Relaxed crystal structures

CdZnSi2As4 (I-4), relaxed in HSE06:
{"group": "I-4", "cell": {"a": 5.77, "c": 10.962}, "sites": [["Cd", "2a", 0, 0, 0], ["Zn", "2c", 0, 0.5, 0.25], ["Si", "2b", 0, 0, 0.5], ["Si", "2d", 0, 0.5, 0.75], ["As", "8g", 0.2216, 0.2401, 0.6297]]}

HgZnSi2P4 (I-4), relaxed in HSE06:
{"group": "I-4", "cell": {"a": 5.52, "c": 10.534}, "sites": [["Hg", "2a", 0, 0, 0], ["Zn", "2c", 0, 0.5, 0.25], ["Si", "2b", 0, 0, 0.5], ["Si", "2d", 0, 0.5, 0.75], ["P", "8g", 0.2178, 0.2394, 0.6299]]}

MgZnGe2As4 (I-4), relaxed in HSE06:
{"group": "I-4", "cell": {"a": 5.822, "c": 11.208}, "sites": [["Mg", "2a", 0, 0, 0], ["Zn", "2c", 0, 0.5, 0.25], ["Ge", "2b", 0, 0, 0.5], ["Ge", "2d", 0, 0.5, 0.75], ["As", "8g", 0.2352, 0.2427, 0.6281]]}
